Relaxed point defects in Hf3Si21N32 (P-6)

Each is one defect in a periodic cell, named by the atoms that it adds and removes. Nearby atoms may have rearranged, and its site needn't be the most stable one. Unless it was free, the lattice is the bulk crystal's, which may come from another functional.

One interstitial N atom (Hf9N97Si63, charge -3), loosely relaxed in r2SCAN:
169
Lattice="0 0 -8.8307 7.6932 -13.325 0 -7.6932 -13.325 0" pbc="T T T"
N -0.263 -22.209 -8.814
Si -1.843 -21.502 -8.803
Si 1.114 -21.158 -8.826
N -1.563 -19.771 -8.782
N 2.518 -18.162 -8.818
N -5.138 -17.521 -8.812
Si -3.496 -17.04 -8.805
N -0.916 -15.437 -8.792
N 2.688 -13.437 -8.809
N -0.961 -6.336 -8.819
N 0.893 -24.395 -7.364
N 1.205 -20.202 -7.363
N 4.988 -17.982 -7.357
N -6.189 -15.171 -7.375
N 5.299 -13.673 -7.363
N -2.274 -13.295 -7.408
Si 2.576 -12.463 -7.358
Si -5.379 -12.082 -7.369
Si 5.469 -11.943 -7.362
Si -2.38 -11.536 -7.386
N 1.18 -11.517 -7.36
N 3.883 -11.307 -7.358
N -4.036 -11.014 -7.367
Si 3.517 -9.614 -7.351
Si -4.436 -9.326 -7.36
N -0.016 -8.801 -7.361
N -3.006 -8.45 -7.366
N 1.819 -6.394 -7.354
Si -1.111 -5.389 -7.357
N 0.149 -4.227 -7.354
Si -0.083 -2.542 -7.368
N -2.697 -21.971 -7.342
Si -1.436 -18.771 -7.332
Si 1.596 -18.5 -7.346
N 0.003 -17.766 -7.327
N -2.731 -17.602 -7.338
Si -0.166 -16.016 -7.303
N 1.516 -15.517 -7.348
Si 1.803 -4.717 -7.341
Si 0.08 -23.902 -5.896
N -0.266 -22.191 -5.895
N 2.411 -22.235 -5.89
Si -1.845 -21.475 -5.879
Si 1.106 -21.127 -5.882
N -1.553 -19.736 -5.868
N 2.519 -18.154 -5.883
N -5.127 -17.537 -5.869
Si 4.165 -17.507 -5.876
Si -3.492 -17.024 -5.871
N 4.003 -15.777 -5.899
N -0.95 -15.381 -5.881
N -3.708 -15.299 -5.932
Si 2.394 -15.126 -5.883
Si -5.359 -14.744 -5.896
Si 5.291 -14.612 -5.89
Si -2.322 -14.256 -5.928
N 2.666 -13.42 -5.896
N -5.374 -13.007 -5.9
N 6.276 -11.453 -5.897
N -1.657 -10.926 -5.902
N 2.645 -9.235 -5.874
Hf -1.69 -8.295 -5.886
Hf 1.281 -7.576 -5.862
N -0.962 -6.324 -5.892
N -0.892 -2.122 -5.884
Hf 0.431 -10.474 -5.811
N -2.471 -13.261 -4.516
Si -2.503 -11.541 -4.484
N -0.004 -8.716 -4.502
N 0.862 -24.392 -4.421
N -2.664 -21.961 -4.42
N 1.193 -20.177 -4.413
Si -1.409 -18.725 -4.403
Si 1.562 -18.439 -4.405
N 0.001 -17.695 -4.395
N -2.747 -17.628 -4.441
N 1.612 -15.634 -4.436
N -6.189 -15.176 -4.426
N 5.283 -13.669 -4.414
Si 2.654 -12.468 -4.439
Si -5.418 -12.084 -4.425
Si 5.492 -11.94 -4.42
N 1.227 -11.576 -4.408
N 3.914 -11.294 -4.421
N -4.112 -10.986 -4.437
Si 3.552 -9.594 -4.403
Si -4.44 -9.299 -4.418
N -2.952 -8.525 -4.391
N 1.853 -6.447 -4.364
Si -1.093 -5.451 -4.374
Si 1.871 -4.753 -4.357
N -2.692 -4.665 -4.404
N 0.183 -4.272 -4.383
Si -0.067 -2.583 -4.415
Si -0.188 -15.787 -4.276
N -0.286 -14.151 -3.526
N -3.674 -15.214 -2.965
Si 2.353 -15.136 -2.953
Si -5.329 -14.746 -2.96
Si -2.103 -14.321 -3.016
N 2.625 -13.418 -2.951
N -5.396 -13.002 -2.955
Hf 0.054 -12.326 -3.006
N -1.696 -11.012 -2.987
Hf -1.537 -8.681 -2.959
Si 0.074 -23.901 -2.947
N -0.27 -22.191 -2.943
N 2.412 -22.24 -2.947
Si -1.852 -21.474 -2.936
Si 1.107 -21.136 -2.95
N -1.566 -19.736 -2.93
N 2.509 -18.156 -2.922
N -5.019 -17.506 -2.923
Si 4.159 -17.51 -2.934
Si -3.274 -16.909 -2.903
N 3.977 -15.776 -2.923
Si 5.283 -14.622 -2.945
N 6.272 -11.451 -2.942
N 2.781 -9.178 -2.935
Hf 1.287 -7.756 -2.937
N -0.977 -6.442 -2.939
N -0.902 -2.134 -2.948
N -1.371 -16.003 -2.773
N 0.873 -24.395 -1.475
N 1.22 -20.23 -1.465
Si 1.605 -18.533 -1.452
N 1.463 -15.545 -1.479
N -6.186 -15.176 -1.483
N 5.272 -13.668 -1.479
N -2.176 -13.297 -1.489
Si -5.415 -12.093 -1.485
Si 5.479 -11.94 -1.473
Si -2.447 -11.552 -1.476
N 3.892 -11.302 -1.466
N -4.077 -11.028 -1.479
Si 3.555 -9.595 -1.474
Si -4.43 -9.328 -1.483
N -2.946 -8.549 -1.512
N 1.845 -6.45 -1.503
Si -1.093 -5.455 -1.502
Si 1.866 -4.755 -1.495
N -2.692 -4.673 -1.469
N 0.18 -4.272 -1.49
Si -0.07 -2.582 -1.48
N -2.657 -21.969 -1.445
Si -1.454 -18.815 -1.427
N 0.012 -17.856 -1.377
N -2.779 -17.711 -1.379
Si -0.232 -16.139 -1.433
Si 2.648 -12.498 -1.445
N 1.15 -11.751 -1.431
N 0.002 -8.737 -1.396
Hf 0.444 -10.502 -0.111
Si 0.081 -23.915 0
N 2.417 -22.265 -0.007
Si 4.163 -17.51 -0.002
N 3.96 -15.784 -0.01
N -3.676 -15.298 -0.024
Si 2.345 -15.126 -0.004
Si -5.342 -14.753 -0.018
Si 5.263 -14.616 -0.005
Si -2.259 -14.288 -0.026
N -5.348 -13.012 -0.01
N 6.271 -11.454 0
N -1.651 -10.925 -0.034
N 2.642 -9.246 -0.006
Hf -1.69 -8.314 -0.014
Hf 1.276 -7.583 -0.002
N -0.913 -2.129 -0.014

One interstitial N atom (Hf9N97Si63, charge +2, atomic moments summing to 0.7 μB), loosely relaxed in r2SCAN:
169
Lattice="0 0 -8.8307 7.6932 -13.325 0 -7.6932 -13.325 0" pbc="T T T"
Si 0.095 -23.879 -8.823
N -0.323 -22.184 -8.829
N 2.367 -22.238 -8.827
Si -1.901 -21.467 -8.826
Si 1.054 -21.129 -8.829
N -5.097 -17.558 -8.825
Si -3.477 -16.983 -8.828
N -3.707 -15.266 -8.827
Si 2.375 -15.2 -8.818
Si 5.255 -14.653 -8.804
N 2.758 -13.505 -8.801
N 6.321 -11.488 -8.818
Hf 0.405 -10.495 -8.81
Hf -1.742 -8.394 -8.824
Hf 1.273 -7.6 -8.824
N 0.892 -24.356 -7.353
N 1.15 -20.195 -7.358
Si -1.462 -18.756 -7.357
Si 1.567 -18.502 -7.357
N -0.02 -17.753 -7.359
N -2.717 -17.542 -7.358
Si -0.179 -16.006 -7.358
N 1.507 -15.524 -7.355
N -6.194 -15.193 -7.361
N 5.279 -13.693 -7.356
N -2.273 -13.274 -7.359
Si 2.666 -12.533 -7.359
Si -5.41 -12.074 -7.357
Si 5.501 -11.965 -7.354
N 1.186 -11.695 -7.446
Si -2.427 -11.527 -7.355
N 3.902 -11.329 -7.371
N -4.065 -11.006 -7.353
Si 3.508 -9.646 -7.362
Si -4.504 -9.333 -7.356
N 0.01 -8.949 -7.382
N 4.933 -8.626 -7.36
N -3.023 -8.489 -7.35
Si -1.094 -5.465 -7.353
N -2.698 -4.738 -7.356
Si 1.827 -4.74 -7.356
N 0.156 -4.278 -7.365
Si -0.085 -2.573 -7.363
N 1.827 -6.447 -7.342
Si 0.07 -23.89 -5.888
N -0.326 -22.187 -5.887
N 2.371 -22.234 -5.886
Si -1.907 -21.473 -5.887
Si 1.052 -21.133 -5.887
N -1.624 -19.725 -5.886
N 2.49 -18.158 -5.887
N -5.099 -17.556 -5.887
Si 4.153 -17.55 -5.888
Si -3.478 -16.981 -5.887
N 3.982 -15.815 -5.887
N -0.925 -15.375 -5.888
N -3.704 -15.262 -5.888
Si 2.379 -15.146 -5.889
Si -5.369 -14.729 -5.888
Si 5.278 -14.642 -5.889
Si -2.296 -14.25 -5.887
N 2.684 -13.448 -5.889
N -5.377 -12.999 -5.888
N 6.282 -11.473 -5.889
N -1.644 -10.91 -5.886
Hf 0.484 -10.662 -5.909
N 2.576 -9.327 -5.887
Hf -1.71 -8.46 -5.892
Hf 1.255 -7.639 -5.892
N -0.915 -6.455 -5.887
N -0.908 -2.156 -5.889
N 0.894 -24.356 -4.424
N 1.151 -20.194 -4.416
Si -1.462 -18.756 -4.416
Si 1.567 -18.502 -4.417
N -0.02 -17.752 -4.415
N -2.718 -17.542 -4.416
Si -0.179 -16.006 -4.417
N 1.506 -15.523 -4.422
N -6.193 -15.193 -4.415
N 5.282 -13.693 -4.423
N -2.272 -13.276 -4.415
Si 2.659 -12.529 -4.419
Si -5.408 -12.075 -4.418
Si 5.502 -11.966 -4.423
Si -2.423 -11.531 -4.417
N 3.902 -11.33 -4.404
N -4.061 -11.007 -4.418
Si 3.507 -9.648 -4.412
Si -4.502 -9.334 -4.417
N 0.008 -8.943 -4.398
N 4.931 -8.626 -4.412
N -3.019 -8.491 -4.425
N 1.827 -6.444 -4.435
Si -1.093 -5.461 -4.424
N -2.698 -4.737 -4.418
Si 1.828 -4.737 -4.418
N 0.157 -4.275 -4.411
Si -0.085 -2.57 -4.414
N 1.188 -11.673 -4.338
Si 0.096 -23.879 -2.953
Si 2.375 -15.194 -2.961
Si 5.255 -14.653 -2.974
N 2.756 -13.502 -2.982
N 6.323 -11.489 -2.96
Hf 0.405 -10.448 -2.997
N -0.322 -22.184 -2.947
N 2.368 -22.238 -2.947
Si -1.901 -21.467 -2.947
Si 1.055 -21.128 -2.945
N -1.622 -19.721 -2.943
N 2.49 -18.159 -2.943
N -5.097 -17.559 -2.946
Si 4.158 -17.571 -2.945
Si -3.478 -16.982 -2.945
N 3.984 -15.84 -2.943
N -0.925 -15.371 -2.943
N -3.706 -15.265 -2.948
Si -5.368 -14.726 -2.945
Si -2.305 -14.249 -2.942
N -5.381 -12.995 -2.945
N -1.672 -10.893 -2.941
N 2.572 -9.315 -2.929
Hf -1.749 -8.378 -2.943
Hf 1.272 -7.579 -2.94
N -0.907 -6.428 -2.944
N -0.911 -2.117 -2.929
N 0.887 -24.356 -1.473
N 1.153 -20.195 -1.472
Si -1.462 -18.753 -1.472
Si 1.566 -18.503 -1.472
N -0.018 -17.749 -1.472
N -2.719 -17.54 -1.471
Si -0.178 -16.001 -1.473
N 1.515 -15.518 -1.473
N -6.187 -15.195 -1.472
N 5.079 -13.637 -1.474
N -2.335 -13.277 -1.47
Si 3.2 -12.805 -1.477
N 0.302 -12.388 -1.517
Si -5.413 -12.075 -1.472
Si 5.581 -11.892 -1.474
Si -2.446 -11.526 -1.471
N 3.97 -11.297 -1.475
N -4.076 -10.997 -1.473
Si 3.517 -9.622 -1.47
Si -4.509 -9.326 -1.471
N 0.026 -8.91 -1.469
N 4.944 -8.615 -1.472
N -3.034 -8.472 -1.469
N 1.842 -6.43 -1.464
Si -1.089 -5.454 -1.47
N -2.697 -4.745 -1.473
Si 1.834 -4.726 -1.47
N 0.162 -4.273 -1.471
Si -0.079 -2.573 -1.473
N 1.416 -11.988 -1.409
N -1.622 -19.721 0
N 2.49 -18.16 0
Si 4.159 -17.574 0.001
N 3.986 -15.842 -0.002
N -0.923 -15.368 -0.001
Si -5.368 -14.725 0
Si -2.306 -14.249 0
N -5.381 -12.995 0.001
N -1.681 -10.888 0.001
N 2.581 -9.312 -0.011
N -0.911 -6.433 -0.001
N -0.911 -2.117 -0.017

One interstitial N atom (Hf9N97Si63, charge -2, atomic moments summing to 0.7 μB), loosely relaxed in r2SCAN:
169
Lattice="0 0 -8.8307 7.6932 -13.325 0 -7.6932 -13.325 0" pbc="T T T"
N -0.269 -22.196 -8.816
Si -1.849 -21.486 -8.81
Si 1.115 -21.156 -8.826
N -1.577 -19.746 -8.804
N 2.524 -18.156 -8.816
Si 4.17 -17.507 -8.828
Si -3.486 -17.024 -8.83
N 3.977 -15.78 -8.829
N -0.9 -15.43 -8.779
Si 2.374 -15.112 -8.805
N 2.705 -13.426 -8.786
N 6.274 -11.448 -8.828
N -0.965 -6.345 -8.819
N 0.891 -24.385 -7.364
N 1.204 -20.198 -7.364
N 4.994 -17.98 -7.353
N -2.724 -17.587 -7.357
N -6.181 -15.184 -7.381
N 5.308 -13.668 -7.359
N -2.275 -13.3 -7.414
Si -5.39 -12.081 -7.37
Si 5.475 -11.937 -7.358
Si -2.388 -11.542 -7.388
N 3.889 -11.299 -7.351
N -4.042 -11.021 -7.367
Si -4.444 -9.333 -7.36
N -0.021 -8.824 -7.356
N -3.01 -8.462 -7.366
N 1.816 -6.402 -7.359
Si -1.108 -5.395 -7.357
Si 1.812 -4.728 -7.354
N 0.158 -4.234 -7.361
Si -0.079 -2.548 -7.371
N -2.702 -21.955 -7.346
Si -1.433 -18.762 -7.344
Si 1.601 -18.498 -7.346
N 0.009 -17.76 -7.33
Si -0.156 -16.014 -7.296
N 1.524 -15.509 -7.331
Si 2.587 -12.453 -7.338
N 1.182 -11.522 -7.338
Si 3.518 -9.608 -7.349
Si 0.079 -23.895 -5.894
N -0.27 -22.183 -5.895
N 2.408 -22.235 -5.889
Si -1.849 -21.467 -5.884
Si 1.105 -21.126 -5.883
N -1.565 -19.721 -5.875
N 2.518 -18.146 -5.881
N -5.117 -17.563 -5.874
Si 4.168 -17.504 -5.876
Si -3.493 -17.021 -5.886
N 4.006 -15.773 -5.888
N -0.957 -15.389 -5.883
N -3.717 -15.305 -5.947
Si 2.403 -15.117 -5.868
Si -5.364 -14.742 -5.903
Si 5.299 -14.608 -5.888
Si -2.338 -14.26 -5.938
N 2.673 -13.414 -5.879
N -5.389 -13.009 -5.902
N 6.276 -11.447 -5.893
N -1.661 -10.941 -5.902
N 2.642 -9.241 -5.869
Hf -1.698 -8.304 -5.889
Hf 1.275 -7.59 -5.88
N -0.967 -6.335 -5.893
N -0.887 -2.124 -5.887
Hf 0.42 -10.489 -5.791
N -2.539 -13.268 -4.529
Si -2.508 -11.545 -4.486
N -0.005 -8.73 -4.503
N 0.864 -24.389 -4.419
N -2.667 -21.951 -4.422
N 1.192 -20.175 -4.413
Si -1.41 -18.722 -4.407
Si 1.569 -18.447 -4.407
N 4.996 -17.995 -4.403
N 0.003 -17.697 -4.408
N -2.739 -17.594 -4.425
N 1.605 -15.603 -4.412
N -6.181 -15.193 -4.429
N 5.287 -13.666 -4.41
Si 2.661 -12.467 -4.422
Si -5.42 -12.083 -4.427
Si 5.496 -11.936 -4.417
N 1.206 -11.612 -4.383
N 3.913 -11.293 -4.414
N -4.112 -10.986 -4.433
Si 3.556 -9.591 -4.402
Si -4.444 -9.299 -4.418
N -2.954 -8.531 -4.391
N 1.838 -6.47 -4.37
Si -1.108 -5.461 -4.378
Si 1.832 -4.786 -4.392
N 0.166 -4.282 -4.396
Si -0.066 -2.588 -4.419
Si -0.166 -15.826 -4.32
N -0.398 -14.139 -3.583
N -3.67 -15.266 -2.975
Si -5.333 -14.746 -2.965
Si -2.169 -14.301 -3.033
N -5.388 -13.01 -2.956
N -1.675 -11.034 -2.99
Hf -1.542 -8.663 -2.962
Si 0.075 -23.895 -2.947
N -0.272 -22.185 -2.944
N 2.411 -22.24 -2.947
Si -1.853 -21.47 -2.939
Si 1.107 -21.136 -2.95
N -1.566 -19.725 -2.938
N 2.509 -18.147 -2.924
N -5.085 -17.549 -2.937
Si 4.163 -17.511 -2.933
Si -3.445 -16.989 -2.938
N 3.992 -15.774 -2.921
Si 2.382 -15.136 -2.934
Si 5.3 -14.618 -2.943
N 2.611 -13.413 -2.93
Hf 0.076 -12.311 -2.944
N 6.274 -11.445 -2.941
N 2.78 -9.186 -2.935
Hf 1.282 -7.78 -2.94
N -0.989 -6.448 -2.939
N -0.891 -2.135 -2.949
N -1.155 -15.858 -2.749
N 0.873 -24.389 -1.476
N 1.223 -20.229 -1.466
Si 1.621 -18.541 -1.45
N 1.498 -15.515 -1.452
N -6.174 -15.193 -1.488
N 5.277 -13.665 -1.477
N -2.177 -13.305 -1.504
Si -5.421 -12.093 -1.486
Si 5.488 -11.935 -1.471
Si -2.451 -11.552 -1.479
N 3.9 -11.297 -1.461
N -4.079 -11.033 -1.484
Si 3.557 -9.591 -1.47
Si -4.436 -9.332 -1.483
N -2.947 -8.561 -1.512
N 1.834 -6.469 -1.507
Si -1.106 -5.463 -1.5
Si 1.831 -4.783 -1.485
N -2.696 -4.675 -1.467
N 0.166 -4.28 -1.486
Si -0.067 -2.586 -1.481
N -2.663 -21.957 -1.449
Si -1.441 -18.793 -1.449
N 0.032 -17.847 -1.374
N -2.74 -17.633 -1.447
Si -0.154 -16.129 -1.374
Si 2.669 -12.494 -1.422
N 1.163 -11.749 -1.396
N -0.003 -8.75 -1.393
Hf 0.438 -10.495 -0.074
Si 0.08 -23.904 0
N 2.414 -22.268 -0.007
N -5.116 -17.547 -0.002
N -3.675 -15.29 -0.038
Si -5.343 -14.748 -0.021
Si 5.278 -14.61 -0.001
Si -2.253 -14.29 -0.03
N -5.359 -13.012 -0.012
N -1.652 -10.939 -0.037
N 2.639 -9.248 -0.004
Hf -1.697 -8.32 -0.01
Hf 1.269 -7.592 0
N -0.902 -2.127 -0.016

One interstitial Hf atom (Hf10N96Si63, charge +4), loosely relaxed in r2SCAN:
169
Lattice="0 0 -8.8307 7.6932 -13.325 0 -7.6932 -13.325 0" pbc="T T T"
Si -1.883 -21.503 -8.827
N -5.08 -17.533 -8.823
N -0.903 -15.432 -8.826
Si 2.377 -15.147 -8.817
Si -2.244 -14.296 -8.813
N 2.668 -13.453 -8.822
N -1.642 -10.939 -8.828
Hf 0.429 -10.591 -8.825
Hf -1.714 -8.393 -8.824
Hf 1.263 -7.606 -8.826
N 0.866 -24.416 -7.36
N 1.193 -20.24 -7.36
Si -1.452 -18.788 -7.36
Si 1.591 -18.545 -7.36
N 0.002 -17.798 -7.36
N -2.692 -17.549 -7.36
Si -0.147 -16.067 -7.36
N 1.51 -15.532 -7.36
N -6.172 -15.196 -7.36
N 5.243 -13.691 -7.36
N -2.214 -13.303 -7.36
Si 2.649 -12.522 -7.36
Si -5.409 -12.096 -7.36
Si 5.475 -11.965 -7.36
N 1.174 -11.67 -7.359
Si -2.419 -11.551 -7.36
N 3.878 -11.325 -7.36
N -4.052 -11.036 -7.36
Si 3.506 -9.643 -7.36
Si -4.48 -9.362 -7.36
N 0 -8.932 -7.359
N 4.944 -8.644 -7.36
N -3.014 -8.498 -7.36
N 1.829 -6.434 -7.36
Si -1.092 -5.438 -7.36
N -2.696 -4.712 -7.36
Si 1.835 -4.727 -7.36
N 0.167 -4.261 -7.36
Si -0.083 -2.557 -7.36
Si 0.059 -23.932 -5.886
N 2.396 -22.29 -5.881
N -0.305 -22.218 -5.887
Si -1.883 -21.503 -5.893
Si 1.083 -21.179 -5.887
N -1.612 -19.751 -5.889
N 2.495 -18.165 -5.884
N -5.08 -17.533 -5.897
Si 4.156 -17.547 -5.89
Si -3.455 -16.991 -5.89
N 3.965 -15.817 -5.875
N -0.903 -15.432 -5.894
N -3.668 -15.262 -5.869
Si 2.377 -15.147 -5.903
Si -5.35 -14.738 -5.891
Si 5.261 -14.631 -5.889
Si -2.244 -14.295 -5.907
N 2.668 -13.453 -5.899
N -5.34 -13.013 -5.886
N 6.243 -11.471 -5.881
N -1.642 -10.939 -5.892
Hf 0.428 -10.59 -5.894
N 2.574 -9.307 -5.881
Hf -1.715 -8.392 -5.896
Hf 1.263 -7.605 -5.894
N -0.922 -6.418 -5.888
N -0.913 -2.125 -5.887
Si 2.639 -12.532 -4.457
N 1.864 -6.398 -4.463
N 0.88 -24.415 -4.414
N 1.19 -20.237 -4.413
Si -1.454 -18.8 -4.418
Si 1.598 -18.552 -4.417
N 0 -17.802 -4.407
N -2.683 -17.545 -4.411
Si -0.174 -16.094 -4.448
N 1.46 -15.452 -4.402
N -6.182 -15.203 -4.424
N 5.206 -13.683 -4.407
N -2.081 -13.32 -4.375
Si -5.399 -12.1 -4.415
Si 5.457 -11.956 -4.415
Si -2.38 -11.533 -4.416
N 3.832 -11.318 -4.4
N -4.02 -11.054 -4.394
Si 3.516 -9.61 -4.427
Si -4.468 -9.371 -4.413
N 0.026 -8.885 -4.406
N 4.955 -8.645 -4.416
N -2.982 -8.542 -4.404
Si -1.088 -5.427 -4.431
N -2.693 -4.722 -4.418
Si 1.832 -4.697 -4.434
N 0.166 -4.255 -4.424
Si -0.087 -2.558 -4.424
N 1.007 -11.856 -4.345
Si 0.062 -23.933 -2.945
N 2.401 -22.288 -2.944
N -0.3 -22.221 -2.945
Si -1.875 -21.506 -2.945
Si 1.086 -21.181 -2.945
N -1.614 -19.754 -2.945
N 2.496 -18.139 -2.945
N -5.099 -17.565 -2.944
Si 4.174 -17.562 -2.945
Si -3.481 -17.043 -2.945
N 4.002 -15.821 -2.944
N -3.735 -15.315 -2.945
N -0.865 -15.313 -2.945
Si 2.414 -15.239 -2.945
Si -5.399 -14.747 -2.945
Si 5.294 -14.627 -2.945
Si -2.396 -14.33 -2.945
N 2.482 -13.474 -2.945
Hf 0.155 -13.169 -2.944
N -5.329 -13.026 -2.945
N 6.234 -11.46 -2.945
N -1.478 -11.087 -2.945
Hf 0.63 -10.273 -2.947
N 2.574 -9.263 -2.945
Hf -1.7 -8.328 -2.946
Hf 1.284 -7.439 -2.946
N -0.89 -6.389 -2.945
N -0.894 -2.121 -2.945
N 0.88 -24.415 -1.476
N 1.19 -20.237 -1.476
Si -1.454 -18.801 -1.472
Si 1.598 -18.552 -1.472
N 0 -17.802 -1.482
N -2.684 -17.546 -1.478
N 1.46 -15.453 -1.488
N -6.182 -15.203 -1.466
N 5.206 -13.683 -1.483
N -2.082 -13.321 -1.514
Si -5.399 -12.1 -1.475
Si 5.458 -11.956 -1.475
N 1.008 -11.854 -1.547
Si -2.38 -11.534 -1.474
N 3.833 -11.318 -1.49
N -4.02 -11.054 -1.495
Si 3.517 -9.61 -1.463
Si -4.467 -9.371 -1.476
N 0.025 -8.886 -1.484
N 4.956 -8.645 -1.474
N -2.981 -8.542 -1.486
Si -1.087 -5.427 -1.458
N -2.693 -4.722 -1.472
Si 1.832 -4.698 -1.455
N 0.166 -4.255 -1.465
Si -0.087 -2.558 -1.465
Si -0.174 -16.094 -1.441
Si 2.639 -12.532 -1.433
N 1.864 -6.399 -1.428
Si 0.06 -23.932 -0.004
N 2.397 -22.29 -0.009
N -0.305 -22.218 -0.003
Si 1.083 -21.179 -0.002
N -1.612 -19.751 -0.001
N 2.495 -18.165 -0.005
Si 4.156 -17.547 0.001
Si -3.455 -16.992 0.001
N 3.965 -15.816 -0.014
N -3.668 -15.262 -0.021
Si -5.35 -14.738 0.001
Si 5.261 -14.631 -0.001
N -5.34 -13.013 -0.004
N 6.243 -11.47 -0.009
N 2.574 -9.308 -0.009
N -0.922 -6.418 -0.002
N -0.912 -2.124 -0.002

One interstitial Hf atom (Hf10N96Si63, charge +3, atomic moments summing to 0.8 μB), loosely relaxed in r2SCAN:
169
Lattice="0 0 -8.8307 7.6932 -13.325 0 -7.6932 -13.325 0" pbc="T T T"
Si -1.89 -21.494 -8.829
N -0.913 -15.416 -8.828
Si 2.383 -15.13 -8.815
Si -2.262 -14.274 -8.819
N 2.719 -13.453 -8.813
Hf -1.703 -8.412 -8.826
Hf 1.256 -7.626 -8.828
N -0.928 -6.424 -8.83
N 0.87 -24.401 -7.36
N 1.185 -20.222 -7.36
Si -1.459 -18.774 -7.36
Si 1.583 -18.528 -7.36
N -0.007 -17.781 -7.36
N -2.697 -17.538 -7.36
Si -0.157 -16.045 -7.36
N 1.505 -15.515 -7.36
N -6.18 -15.201 -7.36
N 5.274 -13.694 -7.36
N -2.233 -13.294 -7.36
Si 2.663 -12.51 -7.361
Si -5.408 -12.088 -7.36
Si 5.492 -11.965 -7.36
N 1.206 -11.662 -7.361
Si -2.414 -11.538 -7.36
N 3.901 -11.322 -7.36
N -4.055 -11.029 -7.36
Si 3.508 -9.645 -7.36
Si -4.476 -9.351 -7.36
N -0.004 -8.928 -7.36
N 4.943 -8.633 -7.36
N -3.009 -8.504 -7.36
N 1.827 -6.449 -7.36
Si -1.09 -5.452 -7.36
Si 1.837 -4.752 -7.36
N -2.696 -4.711 -7.36
N 0.171 -4.274 -7.36
Si -0.085 -2.576 -7.36
Si 0.064 -23.917 -5.886
N 2.388 -22.277 -5.885
N -0.309 -22.204 -5.888
Si -1.89 -21.494 -5.891
Si 1.08 -21.167 -5.889
N -1.615 -19.739 -5.889
N 2.49 -18.151 -5.885
N -5.08 -17.557 -5.89
Si 4.16 -17.55 -5.89
Si -3.467 -16.987 -5.889
N 3.965 -15.819 -5.871
N -0.913 -15.415 -5.893
N -3.68 -15.259 -5.872
Si 2.383 -15.13 -5.906
Si -5.36 -14.737 -5.891
Si 5.27 -14.634 -5.888
Si -2.263 -14.274 -5.901
N 2.719 -13.453 -5.908
N -5.357 -13.011 -5.887
N 6.259 -11.469 -5.881
N -1.644 -10.932 -5.89
Hf 0.448 -10.584 -5.88
N 2.584 -9.316 -5.88
Hf -1.704 -8.412 -5.894
Hf 1.255 -7.626 -5.892
N -0.928 -6.424 -5.891
N -0.915 -2.149 -5.885
Si 2.666 -12.531 -4.469
N 0.877 -24.4 -4.413
N 1.186 -20.223 -4.413
Si -1.459 -18.788 -4.417
Si 1.595 -18.54 -4.419
N 0 -17.789 -4.409
N -2.68 -17.528 -4.411
Si -0.19 -16.081 -4.448
N 1.448 -15.401 -4.385
N -6.187 -15.205 -4.424
N 5.239 -13.686 -4.407
N -2.131 -13.296 -4.383
Si -5.408 -12.093 -4.417
Si 5.474 -11.955 -4.416
N 1.023 -11.923 -4.366
Si -2.398 -11.51 -4.416
N 3.855 -11.318 -4.407
N -4.045 -11.041 -4.406
Si 3.51 -9.615 -4.416
Si -4.474 -9.357 -4.416
N 0.013 -8.876 -4.419
N 4.95 -8.637 -4.415
N -2.997 -8.527 -4.415
N 1.849 -6.439 -4.438
Si -1.085 -5.452 -4.426
N -2.692 -4.73 -4.422
Si 1.835 -4.747 -4.425
N 0.172 -4.278 -4.422
Si -0.081 -2.584 -4.425
Si 0.063 -23.917 -2.945
N 2.392 -22.277 -2.944
N -0.306 -22.206 -2.945
Si -1.885 -21.497 -2.945
Si 1.082 -21.171 -2.945
N -1.615 -19.742 -2.945
N 2.492 -18.12 -2.945
N -5.092 -17.58 -2.944
Si 4.188 -17.576 -2.945
Si -3.486 -17.024 -2.945
N 4.032 -15.836 -2.944
N -3.732 -15.299 -2.945
N -0.887 -15.323 -2.945
Si 2.454 -15.247 -2.945
Si -5.4 -14.745 -2.945
Si 5.319 -14.629 -2.945
Si -2.391 -14.29 -2.945
N 2.585 -13.48 -2.945
Hf 0.35 -13.329 -2.945
N -5.346 -13.021 -2.945
N 6.246 -11.457 -2.945
N -1.584 -10.955 -2.945
Hf 0.517 -10.382 -2.945
N 2.576 -9.3 -2.945
Hf -1.715 -8.364 -2.945
Hf 1.257 -7.558 -2.945
N -0.914 -6.406 -2.945
N -0.885 -2.143 -2.945
N 0.877 -24.4 -1.477
N 1.186 -20.223 -1.477
Si -1.459 -18.788 -1.472
Si 1.596 -18.54 -1.471
N 0 -17.789 -1.48
N -2.68 -17.528 -1.478
N 1.448 -15.401 -1.505
N -6.187 -15.205 -1.466
N 5.239 -13.685 -1.482
N -2.13 -13.296 -1.507
Si -5.408 -12.093 -1.473
Si 5.474 -11.955 -1.473
N 1.023 -11.924 -1.524
Si -2.398 -11.51 -1.474
N 3.856 -11.318 -1.482
N -4.045 -11.041 -1.483
Si 3.51 -9.615 -1.473
Si -4.474 -9.357 -1.473
N 0.013 -8.875 -1.47
N 4.951 -8.637 -1.474
N -2.997 -8.527 -1.475
N 1.848 -6.44 -1.453
Si -1.085 -5.452 -1.464
N -2.692 -4.73 -1.468
Si 1.835 -4.747 -1.464
N 0.172 -4.277 -1.468
Si -0.081 -2.583 -1.465
Si -0.19 -16.081 -1.442
Si 2.667 -12.531 -1.421
Si 0.064 -23.917 -0.003
N 2.388 -22.277 -0.004
N -0.308 -22.204 -0.003
Si 1.081 -21.166 -0.001
N -1.614 -19.739 -0.001
N 2.49 -18.15 -0.005
N -5.08 -17.557 0.001
Si 4.16 -17.549 0
Si -3.467 -16.987 0
N 3.966 -15.818 -0.018
N -3.68 -15.259 -0.018
Si -5.36 -14.737 0.001
Si 5.27 -14.634 -0.002
N -5.357 -13.011 -0.002
N 6.259 -11.469 -0.008
N -1.643 -10.932 0
Hf 0.448 -10.583 -0.011
N 2.584 -9.315 -0.01
N -0.915 -2.149 -0.004
